Relaxed surfaces of RhSi (Pnma)

Miller indices refer to the conventional cell with roughly a = 5.5 Å, b = 3.1 Å, c = 6.4 Å. A slab's termination, or an adsorbate's site, needn't be the most stable one. Unless it was free, the lattice is the bulk crystal's, which may come from another functional.

A (101) slab (12 Rh and 12 Si atoms), relaxed in r2SCAN:
24
Lattice="3.0937 0 0 0 8.447 0 0 0 25.8295" pbc="T T F"
Si 0.773 7.409 7.281
Si 0.773 2.721 7.728
Rh 2.32 0.839 7.849
Rh 0.773 5.126 8.007
Rh 2.32 3.183 9.57
Rh 0.773 7.489 9.638
Si 2.32 5.601 9.747
Si 2.32 0.853 10.271
Si 0.773 2.729 11.381
Si 0.773 6.428 11.837
Rh 2.32 4.588 12.027
Rh 0.773 0.403 12.099
Rh 2.32 6.873 13.731
Rh 0.773 2.688 13.802
Si 2.32 0.849 13.992
Si 2.32 4.547 14.449
Si 0.773 6.423 15.559
Si 0.773 1.675 16.083
Rh 2.32 8.234 16.191
Rh 0.773 4.094 16.259
Rh 2.32 2.15 17.822
Rh 0.773 6.437 17.98
Si 2.32 4.555 18.101
Si 2.32 8.314 18.548

A (211) slab (24 Rh and 24 Si atoms), relaxed in r2SCAN:
48
Lattice="7.0846 0 0 -2.7019 7.8559 0 0 0 25.4388" pbc="T T F"
Si 6.009 0.884 7.41
Si 2.115 0.306 7.715
Rh 4.521 6.733 7.667
Rh 2.096 2.814 7.898
Si -0.473 5.572 7.859
Rh -0.926 3.162 8.029
Rh 1.574 7.045 8.036
Si 2.894 5.053 8.357
Si 4.136 2.844 9.111
Si 0.604 2.353 9.639
Rh 0.83 4.82 9.697
Rh 5.66 1.005 9.797
Rh 4.915 5.022 9.848
Si -2.068 7.524 9.835
Rh 2.685 1.085 9.922
Si 1.517 7.031 10.4
Si 2.871 4.795 11.075
Si -0.689 4.273 11.601
Rh -0.529 6.763 11.625
Rh 4.342 2.887 11.664
Rh 1.376 3.024 11.838
Rh 3.546 6.984 11.813
Si 6.428 1.659 11.927
Si 2.88 1.101 12.383
Si 1.503 6.755 13.056
Si -2.045 6.196 13.512
Rh 0.837 0.871 13.626
Rh 3.006 4.832 13.601
Rh 4.912 1.093 13.813
Si 5.072 3.583 13.838
Rh 0.041 4.969 13.775
Si 1.511 3.061 14.363
Si 2.865 0.825 15.039
Rh 1.698 6.771 15.517
Si 6.451 0.331 15.604
Rh -0.532 2.834 15.591
Rh -1.277 6.851 15.642
Rh 3.553 3.036 15.742
Si 3.779 5.503 15.8
Si 0.247 5.012 16.328
Si 1.489 2.803 17.082
Rh 2.809 0.811 17.403
Rh 5.309 4.694 17.41
Rh 2.287 5.042 17.541
Si 4.856 2.284 17.579
Si 2.268 7.549 17.723
Rh -0.138 1.123 17.772
Si -1.626 6.972 18.028

A (212) slab (24 Rh and 24 Si atoms), relaxed in r2SCAN:
48
Lattice="8.3076 0 0 -3.6992 7.594 0 0 0 24.7249" pbc="T T F"
Rh 3.932 3.089 7.6
Si -1.286 5.954 7.808
Si -0.271 1.499 8.048
Rh -0.124 3.797 8.016
Rh 0.958 6.381 8.345
Si 2.124 4.19 8.479
Rh -3.22 6.847 8.733
Si 4.045 1.079 8.799
Si 6.439 0.09 8.963
Rh 1.718 1.907 9.234
Si 4.778 4.512 9.186
Rh 6.002 2.42 9.442
Rh -1.367 5.194 10.148
Si -0.114 3.15 10.288
Rh 2.916 5.677 10.28
Si 0.531 6.593 10.624
Si -1.939 7.492 10.663
Rh 7.799 0.847 10.894
Si 2.444 3.428 11.055
Rh 3.626 1.323 11.202
Rh 4.745 4.038 11.698
Si 5.904 1.922 11.903
Rh 0.593 4.573 12.091
Si 4.069 6.337 12.271
Si -1.765 5.483 12.453
Rh 1.711 7.248 12.634
Si 0.099 2.305 12.822
Rh 1.259 0.189 13.027
Rh 2.377 2.904 13.522
Si 3.56 0.799 13.67
Rh 6.512 3.379 13.831
Si 4.243 4.328 14.062
Si 1.773 5.228 14.101
Si 6.117 1.077 14.437
Rh -0.612 6.144 14.445
Rh 3.671 6.627 14.577
Rh 0.001 1.806 15.283
Rh 4.286 2.32 15.491
Si -2.474 7.309 15.539
Si -0.436 4.137 15.762
Si 1.958 3.148 15.926
Rh 5.525 4.974 15.992
Si 3.88 0.037 16.246
Rh 1.346 5.44 16.38
Rh 6.127 0.429 16.709
Si 6.274 2.727 16.677
Si 3.59 5.867 16.917
Rh 2.071 1.138 17.125

A (210) slab (20 Rh and 20 Si atoms), relaxed in r2SCAN:
40
Lattice="6.3735 0 0 0 8.3076 0 0 0 24.1778" pbc="T T F"
Si 3.64 1.412 7.328
Si 5.921 5.566 7.328
Rh 5.088 3.29 7.597
Rh 4.472 7.444 7.597
Rh 1.985 0.287 8.602
Rh 1.202 4.441 8.602
Si 0.412 2.085 8.672
Si 2.774 6.239 8.672
Si 3.478 3.693 9.196
Si 6.083 7.847 9.196
Rh 4.508 1.366 9.573
Rh 5.052 5.52 9.573
Rh 1.913 2.488 10.583
Rh 1.273 6.642 10.583
Si 2.841 0.168 10.812
Si 0.346 4.322 10.812
Si 6.058 1.774 11.304
Si 3.502 5.928 11.304
Rh 4.481 3.605 11.569
Rh 5.079 7.759 11.569
Rh 1.295 0.549 12.609
Rh 1.892 4.703 12.609
Si 2.871 2.38 12.874
Si 0.315 6.534 12.874
Si 6.027 3.986 13.366
Si 3.533 8.14 13.366
Rh 5.1 1.666 13.595
Rh 4.46 5.82 13.595
Rh 1.322 2.788 14.605
Rh 1.865 6.942 14.605
Si 0.291 0.461 14.982
Si 2.896 4.614 14.982
Si 3.599 2.069 15.505
Si 5.961 6.223 15.505
Rh 5.172 3.866 15.576
Rh 4.388 8.02 15.576
Rh 1.902 0.863 16.58
Rh 1.285 5.017 16.58
Si 0.453 2.742 16.849
Si 2.734 6.896 16.849

A (001) slab (8 Rh and 8 Si atoms), relaxed in r2SCAN:
16
Lattice="3.0937 0 0 0 5.5436 0 0 0 26.3593" pbc="T T F"
Si 0.773 1.192 7.391
Rh 2.32 2.774 8.178
Rh 2.32 5.52 8.705
Si 0.773 3.812 9.663
Si 2.32 1.738 10.357
Rh 0.773 0.027 11.296
Rh 0.773 2.786 11.888
Si 2.32 4.513 12.806
Si 0.773 1.031 13.554
Rh 2.32 2.758 14.472
Rh 2.32 5.517 15.063
Si 0.773 3.805 16.002
Si 2.32 1.731 16.696
Rh 0.773 0.024 17.655
Rh 0.773 2.77 18.182
Si 2.32 4.352 18.968

A (203) slab (28 Rh and 28 Si atoms), relaxed in r2SCAN:
56
Lattice="3.0937 0 0 0 20.9539 0 0 0 26.0132" pbc="T T F"
Si 0.773 18.859 7.448
Rh 2.32 6.983 7.457
Si 0.773 15.168 7.576
Rh 2.32 17.114 7.793
Rh 0.773 3.094 8.233
Si 2.32 4.952 8.433
Si 2.32 1.321 8.62
Rh 0.773 13.153 8.77
Si 0.773 10.805 8.922
Rh 2.32 19.899 8.884
Si 0.773 7.124 9.145
Rh 2.32 9.069 9.447
Rh 0.773 15.782 9.878
Si 2.32 17.683 10.143
Rh 0.773 4.958 10.348
Si 2.32 13.977 10.386
Si 0.773 2.506 10.512
Rh 2.32 11.589 10.704
Si 0.773 19.771 10.803
Rh 2.32 0.743 11.089
Rh 0.773 7.523 11.531
Si 2.32 9.437 11.836
Rh 0.773 17.624 11.992
Si 2.32 5.746 12.095
Si 0.773 15.198 12.244
Rh 2.32 3.322 12.315
Si 0.773 11.503 12.546
Rh 2.32 13.444 12.82
Rh 0.773 20.187 13.193
Si 2.32 1.174 13.467
Rh 0.773 9.355 13.698
Si 2.32 18.433 13.769
Si 0.773 6.93 13.918
Rh 2.32 16.006 14.021
Si 0.773 3.24 14.178
Rh 2.32 5.154 14.482
Rh 0.773 11.934 14.924
Si 2.32 13.86 15.21
Rh 0.773 1.088 15.309
Si 2.32 10.171 15.502
Si 0.773 19.654 15.627
Rh 2.32 7.719 15.665
Si 0.773 15.948 15.871
Rh 2.32 17.849 16.135
Rh 0.773 3.608 16.567
Si 2.32 5.553 16.868
Si 2.32 1.872 17.091
Rh 0.773 13.732 17.129
Rh 2.32 20.477 17.243
Si 0.773 11.356 17.393
Si 0.773 7.725 17.58
Rh 2.32 9.583 17.78
Rh 0.773 16.517 18.22
Si 2.32 18.463 18.437
Rh 0.773 5.694 18.556
Si 2.32 14.772 18.565

A (311) slab (28 Rh and 28 Si atoms), relaxed in r2SCAN:
56
Lattice="7.0846 0 0 3.0318 10.0222 0 0 0 25.5532" pbc="T T F"
Si 9.097 9.761 7.486
Rh 6.181 2.055 7.647
Si 5.239 9.118 7.937
Rh 3.259 7.858 8.038
Rh 7.386 8.222 8.327
Si 5.352 6.676 8.416
Si 4.222 2.2 8.822
Rh 7.774 4.184 9.017
Rh 4.823 4.473 9.075
Si 8.695 6.379 9.082
Si 0.685 1.734 9.275
Rh 2.685 0.584 9.692
Rh 5.644 0.399 9.755
Si 3.659 9.14 10.006
Si 2.79 4.36 10.206
Rh 6.595 6.435 10.412
Rh 3.602 6.641 10.497
Si 7.262 8.742 10.654
Si 6.331 4 10.847
Rh 4.307 2.625 11.238
Rh 1.351 2.803 11.353
Si 6.409 1.481 11.688
Si 8.63 6.68 11.757
Rh 5.223 8.763 11.867
Rh 9.313 8.964 12.041
Si 2.847 1.002 12.236
Si 5.061 6.266 12.355
Rh 3.001 4.92 12.697
Rh 7.116 5.102 12.856
Si 5.056 3.756 13.198
Si 7.269 9.02 13.317
Rh 0.804 1.058 13.512
Rh 4.894 1.26 13.686
Si 1.486 3.342 13.797
Si 3.707 8.541 13.866
Rh 8.765 7.22 14.2
Rh 5.81 7.398 14.315
Si 3.785 6.022 14.706
Si 2.855 1.28 14.899
Rh 6.515 3.381 15.056
Rh 3.521 3.588 15.141
Si 7.327 5.663 15.348
Si 6.458 0.882 15.548
Rh 4.473 9.623 15.799
Rh 7.432 9.438 15.861
Si 9.431 8.288 16.279
Si 1.421 3.644 16.471
Rh 5.294 5.549 16.478
Rh 2.343 5.839 16.536
Si 5.895 7.822 16.731
Si 4.764 3.347 17.138
Rh 2.73 1.8 17.226
Rh 6.858 2.165 17.515
Si 4.877 0.904 17.616
Rh 3.936 7.968 17.906
Si 1.019 0.261 18.067

A (103) slab (24 Rh and 24 Si atoms), relaxed in r2SCAN:
48
Lattice="3.0937 0 0 0 17.8102 0 0 0 26.8185" pbc="T T F"
Si 0.773 14.53 7.473
Rh 2.32 12.914 8.276
Rh 0.773 4.168 8.44
Si 2.32 8.93 8.452
Si 0.773 11.03 8.504
Rh 0.773 7.07 8.735
Rh 2.32 15.803 8.702
Si 0.773 2.015 9.244
Si 2.32 5.438 9.643
Rh 2.32 0.452 10.186
Rh 0.773 9.411 10.302
Si 2.32 14.093 10.389
Si 0.773 16.315 10.457
Rh 2.32 3.245 10.701
Rh 0.773 12.18 10.682
Si 0.773 7.142 11.119
Si 2.32 10.672 11.743
Rh 2.32 5.636 12.161
Rh 0.773 14.562 12.196
Si 2.32 1.498 12.375
Si 0.773 3.674 12.48
Rh 2.32 8.434 12.64
Rh 0.773 17.366 12.625
Si 0.773 12.332 13.144
Si 2.32 15.831 13.674
Rh 0.773 1.919 14.179
Rh 2.32 10.798 14.193
Si 2.32 6.679 14.338
Si 0.773 8.855 14.443
Rh 2.32 13.601 14.622
Rh 0.773 4.717 14.657
Si 0.773 17.492 15.075
Si 2.32 3.211 15.699
Rh 0.773 7.108 16.118
Rh 2.32 15.983 16.136
Si 2.32 11.848 16.362
Si 0.773 14.07 16.43
Rh 2.32 0.942 16.517
Rh 0.773 9.901 16.632
Si 0.773 4.915 17.175
Si 2.32 8.338 17.574
Rh 2.32 3.283 18.083
Rh 0.773 12.361 18.117
Si 2.32 17.133 18.315
Si 0.773 1.423 18.366
Rh 2.32 6.185 18.379
Rh 0.773 15.249 18.543
Si 2.32 13.633 19.346

A (113) slab (28 Rh and 28 Si atoms), relaxed in r2SCAN:
56
Lattice="6.3484 0 0 -1.8256 10.3104 0 0 0 25.5477" pbc="T T F"
Rh 3.242 10.284 7.416
Si 0.857 0.78 7.651
Si 2.354 6.059 7.734
Rh -0.714 8.763 7.695
Si 3.638 1.646 8.005
Rh 3.245 3.968 8.189
Si 0.05 6.555 8.186
Rh 5.821 2.575 8.427
Rh 1.821 8.066 8.904
Si 1.058 4.22 8.999
Rh 4.199 6.581 9.181
Si 3.976 9.027 9.258
Rh 1.875 1.845 9.613
Si 0.255 9.746 9.566
Si 4.918 4.352 9.78
Rh 4.256 0.391 10.116
Rh 0.234 5.939 10.56
Si 5.933 2.03 10.691
Rh 2.631 4.5 10.911
Si 2.497 6.921 10.923
Si -1.305 7.648 11.286
Rh -1.433 10.063 11.278
Si 3.413 2.211 11.49
Rh 0.948 8.601 11.716
Rh 5.089 3.832 12.142
Si 2.613 10.213 12.419
Rh 1.144 2.38 12.534
Si 0.991 4.792 12.622
Si 3.532 5.518 12.926
Rh 3.379 7.93 13.013
Si 1.91 0.097 13.129
Rh -0.566 6.479 13.405
Rh 3.575 1.709 13.832
Si 1.109 8.099 14.057
Rh 5.956 0.247 14.27
Si 5.828 2.663 14.261
Si 2.026 3.39 14.625
Rh 1.891 5.81 14.637
Si -1.411 8.281 14.857
Rh 4.289 4.371 14.988
Rh 0.267 9.919 15.432
Si -0.395 5.959 15.768
Rh 2.648 8.465 15.934
Si 4.268 0.564 15.981
Si 0.546 1.284 16.289
Rh 0.324 3.729 16.367
Si 3.465 6.091 16.548
Rh 2.702 2.244 16.644
Rh -1.298 7.735 17.12
Si 4.473 3.755 17.362
Rh 1.278 6.342 17.359
Si 0.885 8.665 17.543
Si 2.169 4.252 17.814
Rh 5.237 1.548 17.853
Si 3.666 9.531 17.897
Rh 1.28 0.026 18.132

A (111) slab (20 Rh and 20 Si atoms), relaxed in r2SCAN:
40
Lattice="6.3484 0 0 1.5076 6.9224 0 0 0 26.5507" pbc="T T F"
Rh 1.707 6.052 7.414
Si 5.896 6.778 7.994
Rh 4.368 4.974 8.181
Si 2.195 3.993 8.29
Si 1.867 0.333 8.466
Si 5.709 3.051 8.499
Rh 3.54 2.075 8.553
Rh 5.957 0.912 9.495
Rh 6.747 4.898 9.614
Si 4.426 5.595 10.428
Rh 2.764 3.861 10.732
Si 4.292 2.011 10.84
Si 6.889 2.802 10.789
Rh 2.063 0.936 10.869
Si 1.917 6.116 11.084
Rh 5.984 6.783 11.898
Rh 5.217 3.893 12.133
Si 2.931 4.547 12.994
Rh 1.269 2.791 13.188
Si 2.818 0.939 13.281
Si 5.356 1.766 13.269
Rh 2.064 6.837 13.363
Si 6.75 5.081 13.557
Rh 4.464 5.734 14.417
Rh 3.698 2.844 14.653
Si 1.416 3.511 15.467
Si 3.882 0.694 15.71
Rh 6.111 1.769 15.681
Rh 6.918 5.766 15.819
Si 2.792 6.826 15.762
Si 5.255 4.033 16.122
Rh 2.934 4.73 16.937
Rh 2.217 1.793 17.056
Rh 4.634 0.63 17.997
Si 6.307 2.373 18.085
Si 3.972 6.577 18.052
Si 7.487 5.634 18.261
Rh 5.314 4.654 18.37
Si 3.786 2.85 18.557
Rh 1.626 3.576 19.136

A (203) slab (28 Rh and 28 Si atoms), relaxed in r2SCAN:
56
Lattice="3.0937 0 0 0 20.9539 0 0 0 26.4927" pbc="T T F"
Rh 0.773 0.362 7.367
Si 0.773 18.991 7.561
Si 0.773 15.245 7.828
Rh 2.32 17.179 8.017
Rh 0.773 3.133 8.455
Si 2.32 5.021 8.695
Si 2.32 1.294 8.84
Rh 0.773 13.171 8.986
Si 0.773 10.785 9.172
Rh 2.32 19.822 9.253
Si 0.773 7.093 9.363
Rh 2.32 8.987 9.665
Rh 0.773 15.797 10.124
Si 2.32 17.7 10.389
Rh 0.773 4.968 10.591
Si 2.32 13.979 10.604
Si 0.773 2.546 10.752
Rh 2.32 11.578 10.909
Si 0.773 19.758 11.084
Rh 2.32 0.791 11.313
Rh 0.773 7.508 11.762
Si 2.32 9.418 12.045
Si 2.32 5.743 12.344
Rh 0.773 17.618 12.261
Si 0.773 15.19 12.482
Rh 2.32 3.339 12.573
Si 0.773 11.484 12.777
Rh 2.32 13.423 13.043
Rh 0.773 20.208 13.45
Si 2.32 1.193 13.715
Rh 0.773 9.338 13.92
Si 2.32 18.441 14.01
Si 0.773 6.934 14.148
Rh 2.32 16.012 14.231
Si 0.773 3.259 14.448
Rh 2.32 5.169 14.731
Rh 0.773 11.886 15.179
Si 2.32 13.872 15.409
Rh 0.773 1.099 15.584
Si 2.32 10.131 15.74
Rh 2.32 7.709 15.902
Si 0.773 19.652 15.889
Si 0.773 15.931 16.104
Rh 2.32 17.834 16.369
Rh 0.773 3.69 16.828
Si 2.32 5.584 17.13
Rh 0.773 13.809 17.24
Si 2.32 1.892 17.321
Rh 2.32 20.46 17.507
Si 0.773 11.383 17.653
Si 0.773 7.656 17.798
Rh 2.32 9.544 18.038
Rh 0.773 16.452 18.476
Si 2.32 18.386 18.665
Si 2.32 14.64 18.931
Rh 2.32 12.315 19.126
